Relaxed structures from a DFT study of an O vacancy holding one H in amorphous In-Ga-Zn oxide (In:Ga:Zn = 3:1:1)

They can include metastable forms and reference structures, such as a clean host or a free molecule. Learned potentials proposed many of the starting structures, and made any amorphous part.

A periodic cell (Ga14HIn42O97Zn14, charge +1), relaxed in r2SCAN:
168
Lattice="13.0672 0 0 0 13.0672 0 0 0 13.0672" pbc="T T T"
O 3.582 5.377 0.112
Ga 5.409 1.997 0.205
Ga 0.011 8.645 0.358
Ga 12.515 3.775 0.462
O 6.59 9.458 0.489
O 0.206 10.416 0.452
O 6.922 2.858 0.798
O 1.185 3.029 0.797
O 6.611 6.497 0.909
O 11.907 1.963 0.99
In 2.486 7.143 1.047
O 9.265 1.099 1.232
O 2.484 0.125 1.287
In 7.973 8.122 1.301
Zn 4.323 12.379 1.29
In 4.681 9.475 1.359
O 9.197 4.243 1.47
In 9.7 11.267 1.517
O 5.443 0.796 1.601
In 2.82 4.008 1.601
In 0.344 12.209 1.645
In 7.218 4.731 1.661
O 11.907 4.888 1.844
O 0.514 7.885 1.908
In 7.429 0.901 2.167
Ga 10.852 1.131 2.236
O 9.517 9.319 2.239
O 11.32 12.391 2.174
O 7.895 11.848 2.444
O 2.107 5.707 2.508
O 3.148 8.557 2.555
Ga 10.139 5.19 2.724
O 8.685 6.681 2.809
O 4.915 11.112 2.802
In 2.636 1.019 3.132
In 0.109 6.145 3.092
O 6.658 8.758 3.052
Zn 1.183 9.258 3.146
O 3.493 2.872 3.184
Ga 6.733 10.595 3.151
O 0.986 11.092 3.282
O 0.598 0.747 3.388
O 6.456 4.734 3.53
O 10.96 1.894 3.875
O 11.172 6.467 3.871
In 9.809 8.145 3.99
O 7.628 1.521 4.09
In 6.834 6.799 4.192
O 9.516 4.391 4.353
In 12.913 2.401 4.5
O 0.225 4.491 4.526
O 0.937 7.75 4.487
In 3.064 7.807 4.64
Zn 0.33 12.174 4.685
O 3.556 0.291 4.804
Zn 4.344 3.055 4.848
O 4.865 6.912 4.841
In 7.588 3.582 4.908
In 4.347 11.409 4.918
O 6.532 11.147 4.952
O 11.211 9.249 5.062
Zn 7.329 12.997 5.118
O 3.209 9.754 5.35
In 11.134 5.031 5.529
O 8.131 7.997 5.499
H 1.392 1.943 5.59
O 11.796 12.751 5.583
In 10.255 1.344 5.838
O 9.136 12.622 5.817
O 5.842 2.809 5.935
Zn 12.688 8.2 5.929
In 10.537 11.02 5.867
O 6.926 5.474 6.041
O 3.293 4.124 6.094
O 11.66 3.061 6.195
In 1.361 5.116 6.205
Zn 7.216 9.622 6.183
O 1.137 11.959 6.507
In 4.768 5.793 6.584
O 12.591 6.233 6.578
O 2.667 6.726 6.602
In 2.462 0.586 6.705
O 8.427 2.501 6.68
O 6.683 0.083 7.016
O 8.822 10.288 7.128
O 3.742 11.916 7.064
In 2.366 10.307 7.177
Ga 6.629 1.915 7.314
O 9.898 5.555 7.269
In 7.91 6.623 7.421
O 0.723 9.016 7.41
O 5.909 10.033 7.537
Zn 8.397 12.167 7.622
Zn 9.265 3.839 7.74
In 12.487 12.704 7.694
O 11.296 11.027 7.8
O 10.98 1.143 7.912
Zn 5.472 11.88 7.908
O 3.633 1.817 7.966
Zn 12.38 2.64 7.979
Ga 3.24 3.627 8.001
O 0.778 1.235 8.085
O 1.447 4.097 8.106
O 5.653 7.208 8.099
Zn 1.804 7.446 8.21
O 11.153 8.298 8.162
O 4.649 4.731 8.392
In 11.636 6.261 8.473
Ga 9.593 9.259 8.469
O 3.179 8.857 8.64
Ga 5.065 8.877 8.65
O 8.466 7.888 8.94
In 12.506 9.767 8.892
O 6.333 2.087 9.133
O 7.372 5.313 9.176
O 11.963 4.091 9.271
O 8.587 12.792 9.374
Zn 9.839 1.251 9.493
O 9.422 3.161 9.477
O 0.511 6.627 9.454
Ga 5.513 5.951 9.59
O 0.296 11.817 9.56
O 5.179 12.534 9.693
Zn 1.168 0.543 9.854
In 4.271 1.479 9.921
O 9.817 10.128 10.085
In 0.838 3.963 10.188
O 2.963 3.365 10.345
In 7.37 3.516 10.369
O 10.709 6.161 10.436
O 5.095 9.608 10.411
Ga 10.495 4.248 10.617
O 3.906 6.49 10.602
In 6.978 0.23 10.662
In 8.496 6.605 10.717
O 10.648 0.138 10.893
O 6.498 7.3 10.895
O 12.485 9.317 10.901
Ga 9.447 11.757 10.944
O 2.772 0.305 10.966
O 0.497 1.996 11.046
In 3.06 8.385 11.006
O 2.318 10.3 10.963
In 4.004 11.487 11.08
O 5.614 4.564 11.251
O 8.127 1.826 11.441
In 12.737 6.755 11.374
In 6.917 9.471 11.522
O 7.642 11.466 11.487
O 8.747 4.664 11.6
In 0.504 11.091 11.55
O 5.393 1.163 11.676
Ga 3.83 4.253 11.682
In 10.517 9.14 11.829
O 0.175 4.838 12.019
In 11.861 1.19 12.098
O 11.021 3.227 12.087
O 8.675 8.214 12.192
In 5.3 6.559 12.422
O 1.352 7.74 12.352
O 10.198 11.038 12.612
In 1.953 1.415 12.67
O 0.344 12.921 12.681
O 11.595 7.714 12.885
O 3.749 2.787 13.04
In 9.067 2.841 12.998
O 3.998 8.123 12.963
O 4.296 11.069 13.048

A periodic cell (Ga14HIn42O97Zn14, charge +1), relaxed in HSE06:
168
Lattice="13.0672 0 0 0 13.0672 0 0 0 13.0672" pbc="T T T"
O 3.581 5.364 0.102
Ga 5.439 2.002 0.196
Ga 0.02 8.637 0.326
O 0.212 10.407 0.436
Ga 12.517 3.769 0.456
O 6.575 9.445 0.507
O 6.919 2.894 0.802
O 1.195 3.026 0.768
O 6.607 6.489 0.893
O 11.92 1.961 0.987
In 2.478 7.133 1.038
O 9.265 1.157 1.246
O 2.488 0.14 1.31
In 7.956 8.11 1.315
In 4.66 9.485 1.343
Zn 4.317 12.384 1.306
O 9.191 4.29 1.442
O 5.507 0.763 1.544
In 9.712 11.227 1.542
In 2.815 4 1.59
In 0.33 12.191 1.634
In 7.218 4.747 1.675
O 11.913 4.88 1.843
O 0.509 7.872 1.881
O 11.309 12.396 2.141
In 7.454 0.879 2.168
Ga 10.856 1.137 2.229
O 9.515 9.293 2.247
O 7.913 11.829 2.449
O 2.081 5.691 2.469
O 3.143 8.549 2.544
Ga 10.135 5.195 2.719
O 8.675 6.682 2.824
O 4.917 11.096 2.797
In 2.607 1.041 3.146
In 0.106 6.143 3.08
O 6.681 8.752 3.072
Zn 1.185 9.252 3.112
Ga 6.733 10.585 3.149
O 3.491 2.873 3.174
O 0.94 11.083 3.266
O 0.586 0.764 3.4
O 6.479 4.742 3.544
O 10.973 1.861 3.886
O 11.17 6.465 3.863
In 9.794 8.135 3.999
O 7.618 1.509 4.079
In 6.832 6.801 4.22
O 9.527 4.383 4.344
In 12.904 2.415 4.509
O 0.226 4.496 4.539
O 0.947 7.747 4.463
In 3.066 7.822 4.635
Zn 0.333 12.185 4.681
O 3.52 0.263 4.787
Zn 4.354 3.107 4.836
O 4.853 6.913 4.843
In 7.601 3.571 4.901
O 6.519 11.145 4.945
In 4.349 11.411 4.906
O 11.184 9.24 5.074
Zn 7.346 12.988 5.128
O 3.214 9.762 5.337
In 11.136 5.035 5.52
O 8.133 7.989 5.507
H 1.393 1.96 5.585
O 11.793 12.717 5.6
In 10.275 1.306 5.838
O 9.149 12.601 5.83
O 5.858 2.799 5.915
Zn 12.697 8.198 5.907
In 10.541 10.997 5.909
O 3.291 4.147 6.092
O 6.909 5.482 6.053
O 11.641 3.062 6.196
In 1.355 5.126 6.218
Zn 7.219 9.621 6.2
O 1.15 11.971 6.502
In 4.754 5.832 6.602
O 12.58 6.232 6.575
O 2.649 6.737 6.592
In 2.472 0.582 6.7
O 8.445 2.489 6.654
O 6.696 0.085 7.024
O 3.747 11.919 7.046
In 2.37 10.317 7.154
O 8.828 10.281 7.154
Ga 6.647 1.919 7.299
O 9.909 5.53 7.265
In 7.919 6.576 7.438
O 0.716 9.048 7.391
O 5.922 10.042 7.563
Zn 8.401 12.165 7.639
Zn 9.359 3.775 7.718
In 12.506 12.696 7.694
O 11.31 11.036 7.827
O 10.992 1.13 7.911
Zn 5.465 11.892 7.912
O 3.613 1.825 7.97
Zn 12.389 2.63 7.97
Ga 3.241 3.636 7.984
O 0.787 1.226 8.079
O 1.456 4.113 8.118
O 5.638 7.224 8.111
Zn 1.803 7.485 8.202
O 11.144 8.306 8.183
O 4.622 4.759 8.39
In 11.629 6.272 8.469
Ga 9.577 9.242 8.494
O 3.176 8.902 8.622
Ga 5.059 8.893 8.664
O 8.481 7.844 8.935
In 12.508 9.756 8.889
O 6.335 2.107 9.109
O 7.344 5.324 9.195
O 11.981 4.078 9.274
O 0.473 6.703 9.435
O 8.582 12.793 9.396
Zn 9.855 1.231 9.505
O 9.432 3.148 9.476
Ga 5.499 5.967 9.595
O 0.317 11.822 9.558
O 5.176 12.546 9.705
Zn 1.179 0.535 9.856
In 4.274 1.483 9.908
O 9.765 10.116 10.107
In 0.84 3.912 10.195
O 2.958 3.357 10.37
In 7.369 3.523 10.351
O 10.713 6.144 10.423
O 5.098 9.62 10.427
Ga 10.5 4.24 10.613
O 3.92 6.552 10.594
In 6.978 0.245 10.669
In 8.487 6.605 10.732
O 10.626 0.132 10.94
O 6.508 7.319 10.919
O 12.463 9.377 10.898
O 2.787 0.316 10.977
In 3.073 8.407 11.026
O 2.332 10.308 10.985
Ga 9.424 11.749 10.969
O 0.491 1.97 11.055
In 4.01 11.493 11.085
O 5.601 4.578 11.242
O 8.105 1.852 11.446
In 12.744 6.727 11.359
In 6.913 9.473 11.549
In 0.512 11.095 11.542
O 7.614 11.475 11.491
O 5.407 1.221 11.644
O 8.749 4.665 11.575
Ga 3.846 4.206 11.71
In 10.509 9.14 11.828
O 0.171 4.82 11.995
In 11.861 1.184 12.11
O 11.014 3.219 12.09
O 8.677 8.212 12.207
O 1.355 7.729 12.335
In 5.292 6.555 12.414
O 10.155 11.011 12.633
In 1.956 1.398 12.678
O 0.348 12.913 12.688
O 11.612 7.713 12.836
In 9.05 2.869 12.993
O 3.992 8.11 12.977
O 4.292 11.08 13.049
O 3.765 2.769 13.064

A periodic cell (Ga14HIn42O97Zn14, charge +1), relaxed in r2SCAN:
168
Lattice="13.0672 0 0 0 13.0672 0 0 0 13.0672" pbc="T T T"
O 3.621 5.355 0.139
Ga 5.367 1.95 0.224
Ga 0.022 8.61 0.336
O 0.259 10.372 0.346
O 6.571 9.42 0.422
Ga 12.507 3.795 0.452
O 6.884 2.812 0.821
O 1.176 3.075 0.768
O 6.652 6.479 0.862
O 11.952 1.937 1.007
In 2.495 7.129 1.037
O 9.22 1.07 1.208
In 7.988 8.117 1.259
In 4.668 9.488 1.296
Zn 4.171 12.364 1.349
O 2.293 0.198 1.4
O 9.19 4.202 1.481
In 9.708 11.27 1.49
In 0.332 12.095 1.516
O 5.375 0.741 1.613
In 2.834 3.975 1.647
In 7.207 4.705 1.638
O 11.901 4.862 1.875
O 0.508 7.905 1.908
O 11.354 12.403 2.114
In 7.379 0.885 2.172
Ga 10.802 1.112 2.172
O 9.55 9.314 2.178
O 2.092 5.706 2.486
O 3.134 8.573 2.53
O 7.936 11.85 2.458
Ga 10.125 5.195 2.72
O 5.01 11.06 2.702
O 8.734 6.684 2.772
O 6.747 8.741 3.032
In 0.107 6.177 3.093
Ga 6.769 10.579 3.137
O 3.56 2.842 3.175
Zn 1.199 9.285 3.159
In 2.787 0.943 3.316
O 0.739 11.096 3.265
O 6.515 4.775 3.518
H 2.956 12.1 3.642
O 10.916 1.834 3.828
O 11.175 6.469 3.889
In 9.818 8.163 3.951
O 7.523 1.545 4.09
In 6.852 6.817 4.17
O 9.531 4.365 4.343
In 12.764 2.582 4.356
O 1.032 1.061 4.452
O 0.296 4.537 4.499
O 0.947 7.767 4.481
In 3.084 7.775 4.623
Zn 0.346 12.209 4.736
O 4.87 6.851 4.81
In 4.285 11.475 4.808
In 7.58 3.602 4.916
O 6.488 11.169 4.927
Zn 4.301 2.786 5.002
O 3.863 0.823 5.139
O 11.196 9.25 5.057
Zn 7.289 13.013 5.124
O 3.25 9.72 5.304
O 8.132 8.042 5.48
In 11.054 5.08 5.578
O 11.762 12.739 5.578
In 10.517 11.032 5.845
O 9.114 12.658 5.804
In 10.254 1.371 5.872
Zn 12.679 8.194 5.907
O 6.979 5.519 6.023
O 5.872 2.988 6.064
O 11.684 3.092 6.141
O 3.245 4.035 6.125
In 1.367 5.112 6.218
Zn 7.2 9.669 6.151
In 4.809 5.661 6.515
O 1.164 11.915 6.533
O 12.581 6.223 6.572
O 2.695 6.688 6.583
In 2.509 0.546 6.738
O 8.447 2.538 6.708
O 6.679 0.113 7.027
O 3.773 11.863 6.963
In 2.407 10.248 7.125
O 8.819 10.31 7.107
Ga 6.642 1.942 7.337
O 9.859 5.61 7.289
In 7.881 6.743 7.391
O 0.743 8.98 7.383
O 5.956 10.032 7.571
Zn 8.386 12.185 7.606
In 12.497 12.704 7.658
Zn 8.977 4.007 7.847
O 11.294 11.024 7.78
O 11.027 1.168 7.906
Zn 12.389 2.68 7.945
Zn 5.465 11.881 7.873
O 0.812 1.254 7.967
O 3.607 1.807 8.05
Ga 3.215 3.614 8.046
O 1.412 4.085 8.116
O 5.678 7.181 8.073
O 11.147 8.298 8.147
Zn 1.829 7.416 8.186
O 4.641 4.723 8.383
In 11.625 6.26 8.466
Ga 9.605 9.293 8.451
O 3.21 8.819 8.604
Ga 5.091 8.852 8.635
In 12.524 9.761 8.834
O 8.457 7.941 8.953
O 7.441 5.251 9.098
O 6.342 2.068 9.168
O 11.954 4.094 9.269
O 0.52 6.608 9.432
O 8.597 12.81 9.356
Zn 9.848 1.271 9.453
O 9.415 3.162 9.487
O 0.3 11.863 9.513
Ga 5.514 5.931 9.564
O 5.16 12.519 9.671
Zn 1.178 0.591 9.796
In 4.269 1.475 9.969
O 9.83 10.157 10.067
In 0.825 3.992 10.194
O 2.946 3.394 10.347
In 7.361 3.502 10.403
O 10.701 6.154 10.428
O 5.106 9.581 10.409
In 6.973 0.225 10.634
Ga 10.498 4.234 10.615
O 3.905 6.47 10.597
In 8.516 6.591 10.685
O 6.508 7.232 10.842
O 12.496 9.303 10.841
O 10.634 0.169 10.879
O 2.328 10.28 10.854
Ga 9.452 11.78 10.925
O 2.744 0.306 10.971
O 0.486 2.006 11.013
In 3.065 8.367 10.977
In 4.002 11.48 11.067
O 5.61 4.547 11.224
In 12.732 6.775 11.336
O 8.101 1.812 11.462
In 6.954 9.454 11.461
In 0.53 11.082 11.458
O 7.649 11.463 11.46
O 8.743 4.662 11.61
O 5.383 1.092 11.704
Ga 3.824 4.255 11.693
In 10.53 9.159 11.794
O 0.135 4.861 12.009
In 11.865 1.197 12.079
O 11.018 3.223 12.11
O 8.685 8.219 12.143
O 1.359 7.714 12.334
In 5.311 6.554 12.403
O 10.218 11.053 12.588
O 0.332 12.895 12.607
In 1.919 1.423 12.681
O 11.589 7.721 12.853
O 3.995 8.106 12.936
O 3.727 2.76 13.019
In 9.046 2.829 12.995
O 4.104 11.091 13.063

A periodic cell (Ga14HIn42O97Zn14, charge +1), relaxed in HSE06:
168
Lattice="13.0672 0 0 0 13.0672 0 0 0 13.0672" pbc="T T T"
O 3.6 5.334 0.105
Ga 5.467 1.948 0.193
Ga 0.02 8.604 0.344
Ga 12.54 3.758 0.45
O 6.583 9.412 0.488
O 0.227 10.373 0.459
O 6.94 2.865 0.777
O 1.225 3.039 0.769
O 6.635 6.464 0.864
O 11.951 1.955 0.976
In 2.485 7.089 1.039
O 9.317 1.141 1.223
In 7.99 8.073 1.282
In 4.65 9.469 1.283
Zn 4.285 12.377 1.33
O 2.493 0.155 1.386
O 9.214 4.253 1.433
O 5.589 0.669 1.482
In 9.77 11.19 1.521
In 2.867 3.954 1.616
In 7.242 4.72 1.645
In 0.365 12.172 1.665
O 11.93 4.857 1.841
O 0.518 7.818 1.882
In 7.509 0.839 2.139
O 11.331 12.373 2.131
Ga 10.903 1.12 2.229
O 9.563 9.25 2.203
O 7.979 11.795 2.42
O 2.125 5.653 2.491
O 3.15 8.523 2.524
Ga 10.146 5.159 2.723
O 4.996 11.01 2.721
O 8.72 6.648 2.802
O 3.638 2.774 3.106
In 0.128 6.088 3.093
O 6.784 8.703 3.062
Zn 1.183 9.21 3.109
Ga 6.813 10.531 3.076
O 0.501 0.673 3.31
In 2.553 1.027 3.306
O 0.942 11.035 3.31
O 6.508 4.755 3.514
O 11.013 1.849 3.884
O 11.191 6.422 3.878
O 7.643 1.485 4.049
In 9.818 8.102 3.971
H 3.762 12.939 4.138
In 6.857 6.78 4.204
O 9.53 4.34 4.346
In 12.988 2.363 4.503
O 0.947 7.703 4.456
O 0.269 4.459 4.553
In 3.064 7.77 4.61
Zn 0.298 12.161 4.691
O 4.884 6.94 4.845
In 4.418 11.28 4.786
Zn 4.193 3.108 4.889
In 7.558 3.54 4.872
O 6.567 11.111 4.877
O 11.177 9.23 5.057
Zn 7.363 12.97 5.098
O 1.908 1.827 5.238
O 3.21 9.731 5.284
In 11.151 4.971 5.518
O 8.144 7.968 5.514
O 11.793 12.703 5.637
In 10.281 1.314 5.817
O 9.159 12.601 5.815
O 5.794 2.729 5.858
Zn 12.687 8.173 5.886
In 10.532 10.981 5.909
O 6.912 5.46 6.054
O 11.724 3.002 6.173
O 3.329 4.239 6.157
In 1.365 5.127 6.247
Zn 7.215 9.615 6.177
O 8.403 2.505 6.638
In 4.777 5.863 6.609
O 12.58 6.205 6.568
O 2.653 6.768 6.59
O 1.125 11.994 6.564
O 3.764 12.077 6.727
In 2.343 0.661 6.865
O 6.701 0.086 6.988
O 8.807 10.28 7.141
In 2.374 10.361 7.065
O 9.915 5.522 7.246
Ga 6.612 1.92 7.272
O 0.712 9.078 7.326
In 7.944 6.608 7.392
O 5.84 10.092 7.462
Zn 8.391 12.171 7.616
Zn 9.202 3.838 7.729
O 11.283 10.996 7.842
Zn 5.391 11.948 7.81
In 12.438 12.685 7.752
O 10.931 1.121 7.914
O 3.606 1.863 8.018
Zn 12.282 2.627 8.01
Ga 3.272 3.691 8.052
O 5.652 7.271 8.097
O 0.705 1.247 8.156
O 1.488 4.155 8.165
Zn 1.81 7.549 8.168
O 11.14 8.299 8.152
O 4.683 4.784 8.409
In 11.629 6.272 8.454
O 3.175 9.007 8.536
Ga 9.588 9.254 8.478
Ga 5.047 8.941 8.622
O 8.485 7.854 8.916
In 12.532 9.716 8.869
O 6.337 2.095 9.094
O 7.379 5.322 9.165
O 11.993 4.087 9.287
O 0.455 6.813 9.404
O 8.578 12.777 9.378
Zn 9.805 1.25 9.528
O 9.433 3.168 9.458
Ga 5.533 6.016 9.584
O 0.293 11.817 9.579
O 5.12 12.536 9.634
Zn 1.143 0.508 9.923
In 4.258 1.481 9.935
O 9.745 10.104 10.103
In 0.847 3.866 10.21
In 7.362 3.522 10.347
O 2.981 3.356 10.37
O 10.717 6.144 10.41
O 5.113 9.623 10.401
In 6.963 0.227 10.617
Ga 10.501 4.24 10.611
O 3.93 6.582 10.562
In 8.505 6.596 10.701
O 10.624 0.13 10.924
O 6.518 7.295 10.9
O 12.463 9.367 10.882
O 2.781 0.302 11.001
In 3.064 8.394 11.036
O 2.326 10.287 10.964
Ga 9.422 11.742 10.957
O 0.499 1.958 11.102
In 4.006 11.481 11.069
O 5.611 4.573 11.247
In 12.758 6.726 11.336
O 8.118 1.832 11.406
In 6.93 9.462 11.527
O 7.606 11.47 11.47
O 5.42 1.182 11.626
O 8.751 4.659 11.57
In 0.508 11.062 11.56
Ga 3.872 4.16 11.735
In 10.518 9.126 11.806
O 0.178 4.818 11.981
In 11.857 1.153 12.124
O 11.02 3.201 12.072
O 8.684 8.198 12.181
O 1.36 7.71 12.341
In 5.303 6.53 12.4
O 10.173 11 12.604
In 1.959 1.364 12.738
O 0.357 12.88 12.7
O 11.617 7.698 12.82
In 9.064 2.844 12.971
O 3.993 8.072 12.962
O 4.245 11.083 13.039
O 3.796 2.727 13.06

A periodic cell (Ga14HIn42O97Zn14, charge +1), relaxed in r2SCAN:
168
Lattice="13.0672 0 0 0 13.0672 0 0 0 13.0672" pbc="T T T"
O 3.504 5.409 0.128
Ga 5.347 1.993 0.209
O 0.125 10.437 0.342
Ga 0.025 8.66 0.379
Ga 12.523 3.678 0.52
O 6.609 9.455 0.478
O 6.86 2.855 0.811
O 12.027 1.727 1
O 1.192 3.023 0.954
O 6.538 6.458 0.973
O 9.191 1.066 1.139
In 2.485 7.224 1.103
H 0.66 5.659 1.304
In 7.93 8.061 1.325
In 4.689 9.552 1.286
O 2.365 0.223 1.401
Zn 4.177 12.421 1.356
O 9.071 4.296 1.474
In 9.686 11.145 1.493
In 0.322 12.166 1.509
O 5.402 0.772 1.585
In 2.732 4.205 1.709
In 7.072 4.68 1.768
O 0.581 8.14 1.996
In 7.386 0.844 2.149
Ga 10.755 0.986 2.115
O 11.313 12.283 2.141
O 11.784 4.256 2.19
O 9.544 9.202 2.2
O 7.928 11.807 2.448
O 3.175 8.727 2.503
Ga 10.071 5.066 2.784
O 4.946 11.144 2.779
O 2.574 5.998 2.862
O 8.586 6.612 2.901
In 0.203 6.277 3.029
O 3.633 2.97 3.082
O 6.718 8.755 3.078
In 2.631 1.201 3.217
Ga 6.742 10.581 3.166
Zn 1.315 9.462 3.283
O 1.018 11.325 3.255
O 6.29 4.596 3.65
O 10.754 1.776 3.74
In 12.532 2.862 3.834
O 11.168 6.407 3.757
O 0.746 1.25 4.017
In 9.801 8.092 3.987
O 7.563 1.483 4.067
In 6.855 6.787 4.264
O 9.491 4.36 4.429
O 0.374 4.65 4.408
In 3.077 7.642 4.431
O 0.931 7.81 4.498
Zn 4.627 3.429 4.628
Zn 0.37 12.414 4.667
O 3.481 0.215 4.813
In 4.303 11.326 4.846
In 7.615 3.508 4.976
O 4.945 7.056 4.954
O 6.514 11.11 4.966
O 11.192 9.192 5.071
Zn 7.328 12.97 5.127
O 3.08 9.681 5.168
O 8.175 7.963 5.55
In 11.107 5.113 5.562
O 11.777 12.691 5.556
In 10.355 1.301 5.778
O 9.146 12.607 5.816
Zn 12.699 8.187 5.935
In 10.533 10.98 5.854
O 5.855 2.789 5.958
O 11.722 3.107 5.974
O 3.353 4.14 5.98
In 1.398 5.133 6.135
O 6.928 5.452 6.064
Zn 7.23 9.588 6.183
O 1.169 11.882 6.475
In 4.751 5.864 6.635
O 12.594 6.22 6.595
O 2.672 6.72 6.6
O 8.471 2.432 6.705
In 2.595 0.397 6.758
O 6.683 0.048 7.025
O 3.805 11.725 7.016
In 2.365 10.155 7.07
O 8.836 10.26 7.137
Ga 6.629 1.878 7.321
O 9.903 5.506 7.32
In 7.911 6.56 7.47
O 0.714 8.931 7.456
O 5.979 9.97 7.592
Zn 8.411 12.146 7.61
In 12.54 12.691 7.631
O 11.108 1.22 7.843
Zn 12.553 2.7 7.755
Ga 3.271 3.56 7.818
Zn 9.373 3.736 7.753
O 11.305 11.042 7.784
O 0.9 1.196 7.938
O 3.691 1.766 7.929
Zn 5.511 11.812 7.915
O 1.44 3.977 7.963
O 5.664 7.168 8.163
O 11.15 8.256 8.173
Zn 1.824 7.37 8.251
O 4.59 4.706 8.382
In 11.658 6.224 8.513
Ga 9.578 9.206 8.47
O 3.195 8.803 8.621
Ga 5.077 8.847 8.684
In 12.48 9.768 8.866
O 8.476 7.834 8.977
O 6.333 2.073 9.138
O 11.977 4.043 9.213
O 7.345 5.279 9.216
Zn 9.931 1.201 9.403
O 8.608 12.803 9.354
O 9.46 3.101 9.514
O 0.579 6.449 9.513
O 0.31 11.853 9.51
Ga 5.48 5.885 9.624
O 5.17 12.544 9.663
Zn 1.179 0.584 9.804
In 4.266 1.521 9.929
In 0.851 3.992 10.12
O 9.826 10.093 10.073
O 2.922 3.375 10.367
In 7.38 3.486 10.366
O 5.092 9.6 10.434
O 10.75 6.105 10.476
In 6.972 0.231 10.642
Ga 10.546 4.186 10.647
O 3.894 6.483 10.616
O 10.677 0.085 10.84
In 8.501 6.564 10.754
O 2.769 0.336 10.945
O 6.508 7.281 10.947
O 12.497 9.28 10.86
O 2.339 10.301 10.917
Ga 9.441 11.73 10.912
O 0.497 2.01 11.013
In 3.072 8.389 11.009
In 4.005 11.517 11.064
O 5.574 4.549 11.261
In 12.776 6.684 11.444
O 7.631 11.441 11.428
O 8.079 1.817 11.466
In 6.943 9.433 11.507
In 0.519 11.079 11.46
O 8.772 4.627 11.599
O 5.372 1.151 11.678
Ga 3.78 4.25 11.718
In 10.543 9.101 11.816
In 11.876 1.15 12.04
O 0.104 4.727 12.027
O 11.002 3.162 12.176
O 8.701 8.174 12.216
In 5.272 6.546 12.443
O 1.357 7.749 12.373
O 10.172 11 12.585
O 0.411 12.908 12.584
In 1.955 1.462 12.679
O 11.629 7.692 12.915
In 8.986 2.867 13.01
O 4.004 8.14 12.952
O 3.701 2.808 13.051
O 4.204 11.154 13.057
